Relaxed point defects in Sr4Li4AsSb3 (Pmn21)

Each is one defect in a periodic cell, named by the atoms that it adds and removes. Nearby atoms may have rearranged, and its site needn't be the most stable one. Unless it was free, the lattice is the bulk crystal's, which may come from another functional.

Sb in place of one Li atom (As8Li31Sb25Sr32, charge +2), relaxed in r2SCAN+rVV10:
96
Lattice="9.4812 8.3392 -7.9272 9.4812 -8.3392 -7.9272 -9.4812 8.3392 -7.9272" pbc="T T T"
Li 9.484 6.961 -22.438
Sr 9.484 4.546 -19.778
Sr 4.735 4.575 -19.755
Sr 7.1 7.964 -19.816
Li 4.766 9.72 -18.518
Sb 7.114 2.837 -18.07
Sb 11.854 2.837 -18.07
As 4.738 7.044 -17.622
Sb 9.485 7.024 -17.6
Li 2.489 5.631 -17.161
Li 7.038 5.672 -17.114
Li 11.932 5.671 -17.115
Li 2.461 14.008 -17.117
Sr 2.37 0.309 -15.857
Sr 7.141 0.323 -15.857
Sr 11.827 0.323 -15.857
Sr 16.598 0.31 -15.856
Sr 4.796 3.757 -15.852
Sr 14.175 3.756 -15.853
Sr 2.515 8.74 -15.947
Sr 7.153 8.692 -15.856
Sr 0.004 3.599 -15.806
Sr 9.485 3.751 -15.785
Sr 0.003 12.14 -15.809
Sr 4.759 12.158 -15.812
Li 4.783 6.875 -14.742
Li 9.484 -1.387 -14.484
Li 9.484 6.957 -14.517
Sb 0.003 7.075 -14.542
Sb 2.432 5.4 -14.081
Sb 7.104 5.47 -14.094
Sb 11.863 5.468 -14.094
Sb 2.378 13.814 -14.089
Sb 4.731 1.307 -13.652
Sb 14.238 1.307 -13.651
Sb 4.754 9.626 -13.652
As 0.004 1.265 -13.638
As 9.485 1.267 -13.635
As 0.003 9.771 -13.587
Li 7.202 2.663 -13.165
Li 11.768 2.663 -13.165
Li -2.273 2.592 -13.103
Li 2.281 2.592 -13.103
Li -2.339 11.037 -13.149
Li 2.346 11.038 -13.149
Sr 9.484 -3.873 -11.87
Sr 2.386 -0.374 -11.889
Sr 7.065 -0.331 -11.917
Sr 11.903 -0.331 -11.919
Sr 9.484 4.54 -11.865
Sr 7.101 7.979 -11.897
Sr 4.753 -3.765 -11.828
Sr 0.003 4.484 -11.813
Sr -4.775 4.555 -11.788
Sr 4.781 4.555 -11.789
Sr -2.443 7.997 -11.848
Sr 2.448 7.997 -11.849
Li 9.484 1.487 -10.78
Li 0.002 1.426 -10.742
Li 0.003 9.786 -10.722
Li 4.721 1.381 -10.592
Li -4.757 9.71 -10.551
Li 4.762 9.709 -10.55
Sb 7.111 -5.494 -10.116
Sb 11.858 -5.493 -10.116
Sb -2.37 2.851 -10.128
Sb 2.375 2.852 -10.128
Sb 7.111 2.861 -10.139
Sb 11.855 2.861 -10.139
As 4.751 -1.296 -9.695
Sb 9.485 -1.304 -9.706
As -4.732 7.036 -9.7
Sb 0.004 7.025 -9.725
As 4.739 7.036 -9.7
Sb 9.484 7.025 -9.683
Li 7 -2.709 -9.235
Li -2.443 5.662 -9.195
Li 2.45 5.662 -9.195
Li 7.026 5.67 -9.19
Sr 6.972 0.4 -8.02
Sr 2.335 0.352 -7.928
Sr 0.003 3.759 -7.854
Sr 4.729 3.818 -7.884
Li 4.703 -1.465 -6.815
Li -4.731 6.872 -6.79
Li 4.737 6.872 -6.791
Sb 7.053 -2.939 -6.154
Sb 2.364 5.482 -6.151
Sb 7.108 5.475 -6.161
Sb -2.358 5.482 -6.15
As 0.004 1.291 -5.722
Sb 4.734 1.286 -5.724
Li -2.287 2.649 -5.23
Li 2.295 2.649 -5.23
Sr 2.386 -0.361 -3.97
Li 0.003 1.425 -2.842

As in place of one Li atom (As9Li31Sb24Sr32, charge +2), relaxed in r2SCAN+rVV10:
96
Lattice="9.4812 8.3392 -7.9272 9.4812 -8.3392 -7.9272 -9.4812 8.3392 -7.9272" pbc="T T T"
Sr 9.481 4.498 -19.803
Sr 6.981 7.911 -19.802
Sr 4.726 4.542 -19.75
Li 4.71 9.688 -18.495
Sb 7.113 2.866 -18.045
Sb 11.849 2.867 -18.045
As 4.739 7.045 -17.625
Sb 9.48 7.036 -17.595
Li 2.467 5.68 -17.12
Li 6.996 5.653 -17.105
Li 11.966 5.654 -17.105
Li 2.449 13.997 -17.124
Sr 2.426 0.301 -15.882
Sr 16.534 0.3 -15.88
Sr 2.353 8.687 -15.85
Sr 7.131 0.354 -15.844
Sr 11.83 0.353 -15.844
Sr 0 3.841 -15.808
Sr 4.737 3.798 -15.812
Sr 14.226 3.797 -15.811
Sr 7.118 8.667 -15.826
Sr 0 12.085 -15.777
Sr 4.711 12.162 -15.782
Sr 9.482 3.701 -15.747
Li 4.732 6.877 -14.719
Li 9.48 -1.378 -14.514
Li -0.001 6.994 -14.519
Li 9.48 6.975 -14.455
Li 0 15.263 -14.544
Sb 2.368 5.484 -14.082
Sb 7.125 5.49 -14.103
Sb 11.835 5.49 -14.103
Sb 2.368 13.82 -14.086
As 0 1.311 -13.65
Sb 4.741 1.296 -13.637
As 9.481 1.277 -13.642
Sb 14.22 1.295 -13.636
As 0 9.634 -13.65
Sb 4.744 9.638 -13.648
Li -2.327 2.689 -13.203
Li 2.327 2.69 -13.204
Li -2.288 10.999 -13.153
Li 2.289 10.998 -13.153
Li 7.2 2.658 -13.138
Li 11.763 2.657 -13.138
Sr 9.481 -3.82 -11.851
Sr 2.498 -0.427 -11.874
Sr 7.11 -0.362 -11.9
Sr 11.852 -0.362 -11.9
Sr -4.765 4.607 -11.851
Sr 0 4.643 -11.884
Sr -2.389 8.009 -11.892
Sr 2.388 8.009 -11.892
Sr 7.096 8.001 -11.883
Sr 4.755 -3.797 -11.823
Sr 9.482 4.541 -11.836
Sr 4.766 4.605 -11.849
As -0.001 1.45 -10.991
Li 9.48 1.451 -10.758
Li 0 9.796 -10.755
Li 4.771 1.348 -10.569
Li -4.735 9.713 -10.555
Li 4.734 9.714 -10.555
Sb 7.112 -5.498 -10.107
Sb 11.849 -5.498 -10.106
Sb -2.366 2.843 -10.142
Sb 2.367 2.846 -10.143
Sb 7.093 2.861 -10.129
Sb 11.869 2.86 -10.128
As 4.742 -1.295 -9.698
Sb 9.481 -1.312 -9.675
As -4.727 7.024 -9.688
Sb -0.001 7.044 -9.668
As 4.727 7.023 -9.689
Sb 9.482 7.051 -9.645
Li 7.014 -2.659 -9.193
Li -2.44 5.719 -9.152
Li 2.44 5.719 -9.152
Li 7.034 5.657 -9.197
Sr 2.361 0.328 -7.899
Sr 7.127 0.348 -7.924
Sr 4.772 3.824 -7.856
Sr 0 3.758 -7.826
Li 4.747 -1.462 -6.792
Li -4.719 6.869 -6.778
Li 4.717 6.868 -6.779
Sb 7.112 -2.854 -6.155
Sb -2.366 5.467 -6.167
Sb 2.364 5.466 -6.167
Sb 7.112 5.482 -6.158
As 0 1.284 -5.736
Sb 4.737 1.3 -5.721
Li -2.283 2.656 -5.221
Li 2.283 2.657 -5.222
Sr 2.384 -0.337 -3.956
Li -0.001 1.454 -2.807

One As vacancy (As7Li32Sb24Sr32, charge +3), relaxed in r2SCAN+rVV10:
95
Lattice="9.4812 8.3392 -7.9272 9.4812 -8.3392 -7.9272 -9.4812 8.3392 -7.9272" pbc="T T T"
Sr 4.736 4.546 -19.772
Sr 9.481 4.56 -19.811
Sr 6.909 7.891 -19.705
Li 4.702 9.758 -18.508
Sb 7.112 2.871 -18.071
Sb 11.851 2.871 -18.07
Sb 9.482 7.061 -17.673
As 4.728 7.041 -17.62
Li 2.509 5.697 -17.172
Li 7.039 5.652 -17.101
Li 11.924 5.651 -17.101
Li 2.415 13.964 -17.137
Sr 2.592 0.246 -16.028
Sr 16.37 0.246 -16.027
Sr 7.14 0.369 -15.877
Sr 11.821 0.369 -15.876
Sr 2.36 8.678 -15.877
Sr 9.481 3.747 -15.8
Sr 4.746 3.804 -15.834
Sr 14.219 3.804 -15.833
Sr 7.1 8.677 -15.847
Sr 0.001 11.96 -15.799
Sr 4.744 12.148 -15.843
Li 0 14.969 -14.862
Li 4.733 6.869 -14.728
Li 9.481 -1.358 -14.533
Li 0 7.018 -14.471
Li 9.481 6.978 -14.54
Sb 2.348 5.454 -14.083
Sb 7.124 5.499 -14.113
Sb 11.837 5.499 -14.114
Sb 2.362 13.864 -14.122
Sb 4.72 1.279 -13.66
As 9.481 1.293 -13.659
Sb 14.242 1.278 -13.661
As 0 9.612 -13.661
Sb 4.727 9.648 -13.669
Li 7.201 2.682 -13.162
Li 11.763 2.682 -13.161
Li -2.277 11.007 -13.153
Li 2.278 11.007 -13.153
Li -2.605 2.859 -13.037
Li 2.605 2.859 -13.037
Sr 7.116 8.034 -11.955
Sr 9.482 -3.817 -11.907
Sr 7.115 -0.352 -11.917
Sr 11.848 -0.352 -11.917
Sr 9.481 4.562 -11.862
Sr -2.375 8.019 -11.899
Sr 2.375 8.019 -11.899
Sr 4.746 -3.794 -11.845
Sr 2.573 -0.449 -11.778
Sr -4.819 4.675 -11.805
Sr 0 4.655 -11.791
Sr 4.82 4.674 -11.804
Li 9.481 1.467 -10.809
Li 0 9.825 -10.772
Li 4.779 1.418 -10.58
Li -4.72 9.744 -10.636
Li 4.72 9.743 -10.635
Li 0 1.416 -10.317
Sb -2.343 2.827 -10.214
Sb 2.343 2.827 -10.213
Sb 7.11 -5.484 -10.129
Sb 11.852 -5.484 -10.128
Sb 7.113 2.863 -10.144
Sb 11.849 2.863 -10.144
As 4.754 -1.299 -9.693
Sb 9.482 -1.308 -9.703
As -4.723 7.046 -9.723
As 4.724 7.046 -9.722
Sb 0 7.067 -9.666
Sb 9.482 7.11 -9.669
Li 6.973 -2.642 -9.245
Li 7.067 5.625 -9.211
Li -2.443 5.695 -9.2
Li 2.444 5.695 -9.2
Sr 9.482 -4.303 -8.063
Sr 2.38 0.338 -7.919
Sr 7.12 0.339 -7.95
Sr 0.001 3.801 -7.851
Sr 4.739 3.809 -7.916
Li 4.747 -1.47 -6.801
Li -4.691 6.848 -6.77
Li 4.69 6.848 -6.772
Sb 7.133 -2.885 -6.155
Sb -2.368 5.476 -6.186
Sb 2.368 5.476 -6.186
Sb 7.119 5.526 -6.194
As 0.001 1.304 -5.766
Sb 4.755 1.31 -5.742
Li -2.287 2.676 -5.263
Li 2.289 2.677 -5.263
Sr 2.365 -0.303 -4.028
Li 0 1.484 -2.806

One Sb vacancy (As8Li32Sb23Sr32, charge +3), relaxed in r2SCAN+rVV10:
95
Lattice="9.4812 8.3392 -7.9272 9.4812 -8.3392 -7.9272 -9.4812 8.3392 -7.9272" pbc="T T T"
Li 9.482 6.968 -22.47
Sr 4.743 4.56 -19.766
Sr 9.483 4.647 -19.796
Sr 7.093 7.988 -19.819
Li 4.757 9.727 -18.474
Sb 7.14 2.779 -18.075
Sb 11.826 2.779 -18.075
As 4.757 7.026 -17.631
Sb 9.483 7.044 -17.596
Li 2.457 5.654 -17.14
Li 7.045 5.661 -17.108
Li 11.922 5.661 -17.107
Li 2.461 14 -17.118
Sr 2.343 0.361 -15.854
Sr 16.622 0.361 -15.854
Sr 2.358 8.64 -15.878
Sr 7.122 8.652 -15.852
Sr 7.042 0.367 -15.774
Sr 11.923 0.368 -15.774
Sr 9.483 3.736 -15.799
Sr 0.002 3.77 -15.831
Sr 4.749 3.809 -15.823
Sr 14.217 3.809 -15.823
Sr 0.001 12.081 -15.789
Sr 4.677 12.074 -15.79
Li 4.751 6.857 -14.731
Li 0.001 6.933 -14.505
Li 9.482 6.939 -14.524
Li 9.483 -1.313 -14.102
Sb 2.362 5.478 -14.071
Sb 7.116 5.467 -14.094
Sb 11.849 5.466 -14.094
Sb 2.367 13.815 -14.091
As 9.483 1.257 -13.727
Sb 4.759 9.632 -13.656
As 0.002 1.331 -13.637
Sb 4.734 1.297 -13.64
Sb 14.231 1.297 -13.64
As 0.002 9.524 -13.606
Li -2.342 2.642 -13.184
Li 2.346 2.642 -13.185
Li -2.271 11.011 -13.155
Li 2.274 11.011 -13.155
Li 7.204 2.661 -13.146
Li 11.762 2.662 -13.146
Sr 0.001 4.29 -12.016
Sr -2.515 8.028 -11.969
Sr 2.518 8.028 -11.972
Sr 2.391 -0.351 -11.892
Sr 7.039 -0.356 -11.858
Sr 11.926 -0.356 -11.858
Sr 9.482 4.54 -11.854
Sr 7.114 7.978 -11.905
Sr 9.483 -3.852 -11.837
Sr 4.742 -3.778 -11.84
Sr -4.746 4.562 -11.829
Sr 4.749 4.562 -11.828
Li 0.002 10.047 -11.058
Li 9.482 1.431 -10.767
Li 0.002 1.409 -10.697
Li 4.727 1.387 -10.547
Li -4.763 9.72 -10.55
Li 4.766 9.72 -10.55
Sb 7.101 -5.482 -10.137
Sb 11.864 -5.482 -10.138
Sb 7.118 2.835 -10.132
Sb 11.847 2.836 -10.132
Sb -2.347 2.901 -10.101
Sb 2.35 2.903 -10.102
As 4.728 -1.313 -9.704
Sb 9.483 -1.323 -9.718
Sb 9.483 7.025 -9.661
As -4.676 7.063 -9.7
As 4.68 7.063 -9.699
Li 7.028 -2.685 -9.213
Li 7.024 5.662 -9.191
Li -2.683 5.537 -9.099
Li 2.687 5.539 -9.099
Sr 7.126 0.301 -7.952
Sr 2.362 0.313 -7.925
Sr 4.809 3.736 -7.864
Sr 0.002 3.605 -7.781
Li 4.733 -1.482 -6.803
Li -4.765 6.854 -6.796
Li 4.767 6.854 -6.796
Sb -2.317 5.517 -6.254
Sb 2.319 5.516 -6.254
Sb 7.115 5.476 -6.163
Sb 7.122 -2.861 -6.143
As 0.002 1.256 -5.695
Sb 4.726 1.292 -5.73
Li -2.279 2.64 -5.217
Li 2.282 2.64 -5.217
Sr 2.37 -0.361 -3.978
Li 0.001 1.438 -2.816

One Li vacancy (As8Li31Sb24Sr32, charge -1), relaxed in r2SCAN+rVV10:
95
Lattice="9.4812 8.3392 -7.9272 9.4812 -8.3392 -7.9272 -9.4812 8.3392 -7.9272" pbc="T T T"
Sr 9.486 4.547 -19.78
Sr 4.773 4.635 -19.761
Sr 7.326 8.193 -19.783
Li 4.75 9.71 -18.49
Sb 7.108 2.849 -18.064
Sb 11.86 2.847 -18.064
As 4.749 7.063 -17.622
Sb 9.484 6.922 -17.545
Li 2.469 5.687 -17.135
Li 7.023 5.676 -17.144
Li 11.946 5.674 -17.143
Li 2.45 14.028 -17.128
Sr 7.128 0.335 -15.875
Sr 11.84 0.335 -15.875
Sr 2.354 0.364 -15.89
Sr 16.615 0.362 -15.888
Sr 2.352 8.681 -15.863
Sr 7.149 8.696 -15.884
Sr 0.003 3.813 -15.83
Sr 4.749 3.817 -15.828
Sr 9.484 3.782 -15.807
Sr 14.219 3.814 -15.827
Sr 0.003 12.118 -15.78
Sr 4.723 12.162 -15.817
Li 4.75 6.892 -14.736
Li 0.004 15.324 -14.578
Li 0.002 6.962 -14.483
Li 9.485 6.964 -14.518
Sb 2.372 5.494 -14.1
Sb 7.112 5.486 -14.086
Sb 11.858 5.486 -14.085
Sb 2.356 13.872 -14.071
As 0.003 1.35 -13.842
Sb 4.733 1.304 -13.663
As 9.485 1.292 -13.678
Sb 14.236 1.303 -13.661
As 0.003 9.633 -13.671
Sb 4.738 9.645 -13.664
Li -2.317 2.716 -13.255
Li 2.325 2.718 -13.253
Li 7.191 2.671 -13.173
Li 11.779 2.67 -13.173
Li -2.282 11.015 -13.159
Li 2.289 11.016 -13.16
Sr 9.485 -3.798 -11.895
Sr 7.087 -0.331 -11.909
Sr 11.88 -0.331 -11.908
Sr 2.163 -0.148 -11.856
Sr 9.486 4.527 -11.874
Sr -2.382 7.98 -11.908
Sr 2.385 7.982 -11.907
Sr 7.094 8.005 -11.915
Sr 4.716 -3.706 -11.834
Sr 0.003 4.324 -11.83
Sr -4.738 4.576 -11.819
Sr 4.745 4.578 -11.818
Li 9.483 1.46 -10.772
Li 0.001 9.793 -10.769
Li 4.738 1.373 -10.566
Li -4.736 9.729 -10.586
Li 4.741 9.727 -10.585
Sb 7.102 -5.46 -10.158
Sb 11.866 -5.459 -10.158
Sb -2.428 2.884 -10.11
Sb 2.433 2.885 -10.112
Sb 7.123 2.858 -10.126
Sb 11.845 2.856 -10.126
As 4.738 -1.276 -9.699
Sb 9.484 -1.304 -9.71
Sb 0.003 7.004 -9.721
Sb 9.484 7.04 -9.729
As -4.747 7.068 -9.713
As 4.754 7.067 -9.712
Li 7.015 -2.652 -9.21
Li -2.468 5.664 -9.212
Li 2.473 5.663 -9.213
Li 7.037 5.69 -9.2
Sr 2.339 0.358 -7.958
Sr 7.133 0.341 -7.936
Sr 0.002 3.739 -7.908
Sr 4.763 3.823 -7.889
Li 4.738 -1.449 -6.812
Li -4.755 6.902 -6.79
Li 4.762 6.902 -6.788
Li 0.003 6.957 -6.615
Sb 7.114 -2.847 -6.174
Sb -2.371 5.496 -6.171
Sb 2.376 5.496 -6.171
Sb 7.134 5.534 -6.141
As 0.004 1.304 -5.743
Sb 4.75 1.306 -5.737
Li -2.298 2.681 -5.244
Li 2.307 2.683 -5.243
Sr 2.394 -0.334 -3.988
Li 0.003 1.475 -2.85
